Relaxed crystal structures

KCuSe (P63/mmc), relaxed in r2SCAN:
{"group": "P6_3/mmc", "cell": {"a": 4.157, "c": 9.654}, "sites": [["K", "2a", 0, 0, 0], ["Cu", "2c", "1/3", "2/3", 0.25], ["Se", "2d", "1/3", "2/3", 0.75]]}

LuCuSi (P63/mmc), relaxed in r2SCAN:
{"group": "P6_3/mmc", "cell": {"a": 4.066, "c": 7.275}, "sites": [["Lu", "2a", 0, 0, 0], ["Cu", "2c", "1/3", "2/3", 0.25], ["Si", "2d", "1/3", "2/3", 0.75]]}

ScCuSi (P63/mmc), relaxed in r2SCAN:
{"group": "P6_3/mmc", "cell": {"a": 4.04, "c": 6.733}, "sites": [["Sc", "2a", 0, 0, 0], ["Cu", "2c", "1/3", "2/3", 0.25], ["Si", "2d", "1/3", "2/3", 0.75]]}

CaCuGe (P63/mmc), relaxed in r2SCAN:
{"group": "P6_3/mmc", "cell": {"a": 4.14, "c": 8.309}, "sites": [["Ca", "2a", 0, 0, 0], ["Cu", "2c", "1/3", "2/3", 0.25], ["Ge", "2d", "1/3", "2/3", 0.75]]}

CaCuGe (P63/mmc), no spin, relaxed in r2SCAN:
{"group": "P6_3/mmc", "cell": {"a": 4.126, "c": 8.392}, "sites": [["Ca", "2a", 0, 0, 0], ["Cu", "2c", "1/3", "2/3", 0.25], ["Ge", "2d", "1/3", "2/3", 0.75]]}
